Relaxed structures: amorphous Fe82B12Ga6

A learned potential made each cell by melting and quenching, and DFT then relaxed it at 0 K.

A cell of the glass, with its volume free (12 B, 82 Fe and 6 Ga atoms), relaxed in r2SCAN:
100
Lattice="10.4233 0 0 0 10.4233 0 0 0 10.4233" pbc="T T T"
Fe 1.704 2.622 0.104
Fe 0.926 5.18 0.085
Fe 9.873 1.353 0.427
Fe 9.473 3.661 0.593
Fe 9.242 9.407 0.596
Ga 1.519 0.135 0.779
Fe 6.168 1.436 0.783
Fe 3.19 4.526 0.888
Fe 0.635 7.866 0.854
Fe 5.264 7.949 0.867
Fe 2.964 8.53 1.097
Fe 7.585 5.108 1.161
Fe 7.6 7.504 1.197
B 3.857 6.535 1.345
Fe 5.371 3.61 1.638
B 7.411 3.095 1.667
Ga 4.853 10.129 2.019
Fe 3.306 2.22 2.135
Fe 1.992 6.375 2.062
Fe 7.39 9.963 2.055
Fe 1.141 4.026 2.196
Fe 5.625 5.952 2.217
Fe 9.906 6.091 2.187
Fe 8.617 1.64 2.501
Fe 0.723 1.774 2.605
Fe 10.254 9.984 2.794
Fe 9.016 4.025 2.999
Fe 6.235 1.599 3.145
Ga 2.5 10.223 3.12
Fe 3.917 7.736 3.233
Fe 8.909 8.109 3.152
Fe 3.583 4.974 3.278
Fe 6.279 8.21 3.338
Fe 6.698 3.966 3.539
Fe 7.645 6.144 3.609
Fe 1.235 7.992 3.742
B 9.651 1.132 4.236
Fe 4.603 3.017 4.162
Ga 1.121 5.392 4.198
Fe 2.186 3.079 4.316
Fe 8.076 10.201 4.426
Fe 10.282 2.998 4.66
Fe 5.414 6.177 4.698
Fe 5.617 10.178 4.735
Fe 1.004 0.251 4.972
Fe 7.838 2.248 5.005
B 8.157 4.357 5.028
Fe 9.405 6.106 5.135
Fe 3.358 9.176 5.128
Fe 9.903 8.723 5.235
Fe 3.355 1.202 5.285
Fe 3.131 6.513 5.369
Fe 7.512 8.049 5.474
B 1.521 8.839 5.818
Fe 5.992 4.258 5.921
Fe 3.524 4.107 6.213
Fe 0.908 6.95 6.229
Fe 5.183 7.992 6.168
Fe 5.364 1.946 6.259
Fe 9.543 1.037 6.486
Ga 1.352 2.253 6.613
Fe 1.181 4.66 6.575
Fe 7.186 0.433 6.684
Fe 9.383 3.744 6.668
Fe 7.522 5.911 6.655
B 8.656 9.439 6.673
Fe 2.246 10.386 7.126
B 9.824 5.662 7.197
Ga 4.717 10.152 7.275
Fe 7.308 3.052 7.38
B 2.571 5.969 7.413
Fe 2.818 8.006 7.396
Fe 0.28 9.182 7.452
Fe 4.712 6.016 7.582
Fe 9.012 7.51 7.651
Fe 6.884 8.715 7.809
Fe 3.391 1.844 8.056
Fe 5.012 3.546 8.177
B 6.513 4.884 8.235
Fe 0.792 6.602 8.567
Fe 0.315 3.393 8.694
Fe 8.823 10.074 8.724
Fe 6.201 1.183 8.822
Fe 2.721 4.361 8.788
Fe 8.639 4.861 8.792
Fe 0.815 0.896 8.86
Fe 8.708 2.06 8.894
Fe 4.701 8.146 8.965
Fe 6.88 6.692 9.239
B 10.116 8.337 9.326
Fe 1.81 8.988 9.38
B 8.255 8.213 9.562
Fe 2.918 6.68 9.813
Fe 3.986 0.05 9.888
Fe 6.874 3.481 9.919
Fe 5.089 5.358 10.076
Fe 6.656 9.477 10.107
Fe 4.25 2.602 10.198
Fe 9.33 6.574 10.245
B 7.959 0.631 10.413

A cell of the glass, with its volume free (12 B, 82 Fe and 6 Ga atoms), relaxed in r2SCAN:
100
Lattice="10.4245 0 0 0 10.4245 0 0 0 10.4245" pbc="T T T"
Fe 2.161 5.834 0.124
Fe 1.576 1.504 0.197
Fe 7.186 7.451 0.242
Ga 9.566 1.368 0.346
Fe 0.45 9.581 0.265
Fe 8.426 3.581 0.551
Fe 4.248 4.657 0.662
Fe 3.851 2.18 0.754
Fe 5.753 0.874 1.042
B 1.091 7.45 1.008
Fe 2.749 9.863 1.083
Fe 7.79 9.895 1.191
Fe 6.222 3.419 1.441
Fe 2.083 3.794 1.406
Fe 5.462 8.923 1.444
Fe 9.507 7.857 1.539
Fe 10.264 5.316 1.551
Fe 3.139 7.528 1.696
Ga 7.849 5.801 1.79
Fe 5.454 6.39 1.907
Fe 7.998 1.752 2.117
B 3.137 5.443 2.201
Fe 0.016 2.884 2.266
Fe 0.061 0.448 2.457
Fe 2.399 1.615 2.603
Fe 1.126 8.715 2.664
B 4.609 1.596 2.79
Fe 4.218 3.672 2.826
Fe 1.441 6.356 3.01
B 4.504 7.983 2.993
Fe 7.567 8.272 2.993
Fe 8.398 3.913 3.128
B 8.478 10.357 3.126
Fe 6.443 0.218 3.26
Fe 3.919 10.065 3.289
Fe 6.352 5.056 3.748
Fe 6.145 2.642 3.83
Fe 2.13 4.135 3.824
Fe 4.079 6.133 3.867
Fe 9.637 6.641 3.896
Fe 9.739 9.193 4.127
Fe 9.01 1.648 4.356
Fe 2.925 8.122 4.364
Fe 0.959 2.069 4.492
Fe 5.612 8.349 4.539
Fe 1.712 10.231 4.538
Fe 10.257 4.371 4.562
B 0.922 7.874 4.596
Fe 3.49 1.867 4.769
B 8.21 5.375 4.794
B 7.151 1.589 5.189
Fe 4.339 4.179 5.219
Fe 7.79 9.955 5.187
Fe 7.81 7.427 5.34
Fe 5.515 0.446 5.381
Fe 7.928 3.562 5.623
Fe 1.428 6.042 5.641
Fe 6.293 5.7 5.993
Fe 9.948 7.973 6.125
Fe 3.569 9.92 6.11
B 1.927 1.299 6.242
Ga 4.108 6.921 6.216
Fe 10.422 0.157 6.313
Fe 2.164 3.625 6.296
Fe 5.772 2.7 6.413
Fe 10.149 2.702 6.487
Fe 9.319 5.474 6.631
Fe 1.899 8.315 6.646
Fe 6.088 8.603 6.786
Fe 8.007 1.528 7.023
Fe 3.682 1.916 7.268
Fe 4.455 4.591 7.509
B 0.591 6.798 7.507
Fe 8.176 9.679 7.505
Ga 5.703 0.51 7.789
Ga 7.039 4.229 7.912
Fe 0.737 4.778 8.048
Ga 8.174 7.315 7.991
Fe 2.659 6.353 8.146
Fe 4.068 8.639 8.133
Fe 1.292 2.263 8.191
Fe 5.708 6.637 8.237
Fe 0.164 8.805 8.234
Fe 2.076 10.413 8.274
Fe 9.909 0.738 8.534
Fe 9.108 3.152 8.603
B 3.106 1.742 9.225
Fe 2.833 3.79 9.218
Fe 5.28 2.682 9.289
B 4.134 5.507 9.318
Fe 6.337 9.223 9.418
Fe 7.357 1.162 9.639
Fe 8.612 5.468 9.573
Fe 0.106 6.861 9.639
Fe 2.208 8.251 9.643
Fe 4.151 0.051 9.698
Fe 8.789 9.086 9.719
Fe 6.261 5.104 10.069
Fe 0.374 3.692 10.175
Fe 4.527 7.36 10.171

A cell of the glass, with its volume free (12 B, 82 Fe and 6 Ga atoms), relaxed in r2SCAN:
100
Lattice="10.4216 0 0 0 10.4216 0 0 0 10.4216" pbc="T T T"
Fe 6.97 6.156 0.112
Fe 9.907 0.179 0.212
Fe 9.242 6.017 0.501
Fe 5.472 8.046 0.483
Fe 3.877 1.966 0.748
B 3.886 4.071 0.655
Fe 8.511 8.34 0.814
Fe 1.956 10.078 0.779
Fe 2.839 7.748 1.168
Fe 6.368 1.693 1.316
Fe 2.038 3.527 1.329
Fe 4.963 5.755 1.299
Fe 1.112 6.103 1.35
Fe 4.427 10.134 1.464
Ga 8.738 2.254 1.596
Fe 10.18 4.098 1.993
Fe 7.504 4.68 2.114
Fe 7.044 7.104 2.348
Fe 0.333 8.823 2.308
Fe 8.684 10.413 2.304
Fe 0.547 1.088 2.412
Fe 4.897 3.472 2.371
Fe 6.525 9.489 2.483
Fe 9.567 6.56 2.74
Fe 3.078 5.154 2.844
Fe 2.839 1.799 2.87
Fe 4.511 7.647 2.888
B 7.213 1.209 3.099
Fe 2.681 9.733 3.096
Fe 5.135 1.154 3.448
B 0.862 5.353 3.373
Fe 5.68 5.471 3.625
Fe 1.998 7.178 3.612
Fe 1.167 3.235 3.797
Fe 8.573 8.565 3.85
B 4.891 9.565 3.76
Fe 6.887 3.203 3.883
B 9.964 10.281 3.896
Fe 9.131 1.899 4.095
Fe 9.517 4.537 4.264
Fe 7.854 6.176 4.542
Fe 6.118 8.012 4.726
Fe 7.246 0.057 4.78
Fe 3.908 3.521 4.85
Fe 10.294 7.088 4.919
Fe 1.084 9.181 4.862
Fe 3.557 8.552 4.955
Ga 3.296 0.91 5.148
Fe 0.816 1.104 5.142
Fe 3.97 6.095 5.117
B 5.744 4.381 5.349
Fe 1.621 5.058 5.344
Fe 5.847 2.11 5.691
B 1.919 2.924 5.753
Fe 10.255 3.085 6.017
Fe 5.181 9.995 5.986
Fe 9.328 10.033 5.955
Fe 7.659 4.119 6.126
Fe 2.017 7.245 6.313
Ga 8.213 1.763 6.411
Fe 8.17 8.009 6.393
Fe 6.277 6.255 6.465
Ga 9.733 5.52 6.656
B 0.748 10.265 6.809
B 3.152 3.348 6.886
B 6.218 8.514 6.863
Fe 2.742 9.64 7.013
Fe 4.374 7.611 7.054
Fe 5.038 4.182 7.227
Fe 0.165 8.248 7.323
Fe 4.397 1.441 7.409
Fe 1.926 1.563 7.403
Fe 3.076 5.49 7.567
Fe 6.977 10.416 7.614
Fe 1.272 3.818 7.807
Fe 10.017 1.269 8.066
Fe 6.659 2.676 8.068
Fe 9.191 3.58 8.18
Ga 7.116 5.088 8.399
Fe 0.89 6.183 8.498
Fe 4.94 9.359 8.593
Fe 8.939 6.833 8.72
Fe 6.821 7.853 8.699
Fe 8.901 9.307 8.742
Fe 1.053 9.967 8.843
Fe 3.5 3.228 9.034
Fe 2.662 7.922 8.968
Fe 4.861 6.236 9.111
Fe 3.218 0.465 9.309
Fe 5.477 1.22 9.537
Fe 7.964 1.474 9.643
B 9.756 2.333 9.893
Fe 1.364 1.893 10.001
Ga 0.418 4.323 10.041
Fe 2.749 5.525 10.128
Fe 5.778 3.766 10.219
Fe 0.398 8.021 10.23
Fe 8.226 3.877 10.316
B 3.683 9.119 10.28
Fe 6.925 9.902 10.376

A cell of the glass, with its volume free (12 B, 82 Fe and 6 Ga atoms), relaxed in r2SCAN:
100
Lattice="10.4359 0 0 0 10.4359 0 0 0 10.4359" pbc="T T T"
Fe 6.426 1.433 0.003
Fe 6.726 3.961 0.118
Fe 9.105 7.125 0.248
B 7.3 6.045 0.525
Fe 3.121 8.499 0.564
Fe 10.294 0.758 0.661
Fe 2.508 1.99 0.735
Fe 8.874 4.694 0.723
Fe 5.259 5.764 0.712
Fe 5.552 9.582 0.89
Fe 0.59 5.284 1.198
B 3.636 0.149 1.464
Ga 4.55 3.509 1.51
Fe 2.927 6.024 1.532
Ga 7.823 0.29 1.682
Fe 7.316 7.886 1.718
Fe 1.625 10.012 1.697
Fe 1.004 7.584 1.818
Fe 10.407 2.878 2.028
Fe 9.561 8.986 2.039
Fe 7.567 2.824 2.204
Fe 5.325 1.205 2.318
Fe 4.953 7.588 2.282
Fe 6.91 5.223 2.457
Fe 2.115 3.913 2.565
B 9.059 4.367 2.742
Fe 9.336 6.461 2.752
Fe 2.569 1.307 3.012
B 1.309 5.877 3.098
Fe 10.025 0.761 3.231
Fe 4.502 5.348 3.287
Fe 2.728 7.416 3.437
Fe 6.251 9.423 3.389
Fe 3.792 9.551 3.368
Fe 3.877 3.1 3.929
Fe 1.109 9.456 3.925
Fe 9.11 2.789 4.092
Fe 7.305 7.178 4.081
Ga 7.374 1.118 4.193
Fe 6.196 3.363 4.425
Fe 0.151 4.76 4.529
B 6.183 5.473 4.475
Fe 0.364 7.176 4.528
Ga 9.042 9.08 4.531
Fe 1.136 2.5 4.619
Fe 8.237 4.991 4.563
Fe 4.869 1.012 4.79
Fe 4.803 7.319 4.854
Fe 2.454 5.251 4.962
Fe 2.544 0.371 5.294
Fe 2.428 8.25 5.641
Ga 6.718 8.917 5.715
Fe 4.642 5.01 5.816
Fe 9.428 0.852 5.918
B 9.999 3.027 5.956
Fe 3.068 2.738 6.056
Fe 7.906 2.825 6.162
Fe 4.441 9.381 6.166
Fe 8.67 7.112 6.298
Fe 6.478 0.863 6.534
Fe 6.868 5.172 6.501
Fe 0.336 9.105 6.463
Fe 0.94 6.382 6.752
Fe 1.132 1.306 6.947
Fe 5.275 2.991 6.919
Fe 1.136 3.918 6.905
Fe 9.258 4.83 7.104
Fe 3.573 6.825 7.082
Fe 8.436 9.426 7.243
B 2.374 9.811 7.227
Fe 5.936 7.362 7.437
Fe 3.898 0.875 7.494
Fe 3.233 4.578 7.761
Fe 9.749 2.56 7.994
Fe 7.17 3.285 8.346
Fe 7.951 1.013 8.382
B 5.756 1.481 8.439
Fe 9.742 7.616 8.381
Fe 1.727 8.132 8.41
Fe 5.41 5.205 8.495
B 7.671 8 8.506
Fe 10.202 0.08 8.558
B 2.045 6.055 8.591
Fe 3.973 8.95 8.569
Fe 6.171 9.764 8.558
Fe 2.418 2.422 8.663
Fe 7.818 5.873 8.888
B 8.938 4.047 9.2
Fe 0.126 5.423 9.17
Fe 2.026 0.096 9.382
Fe 4.667 3.05 9.418
Fe 3.807 6.716 9.528
Fe 4.242 0.663 9.936
Fe 6.221 7.628 9.944
Fe 8.294 9.468 9.997
Fe 0.464 3.147 10.085
Fe 2.647 4.489 10.171
B 1.769 6.582 10.278
Ga 0.391 8.879 10.296
Fe 8.646 2.279 10.394
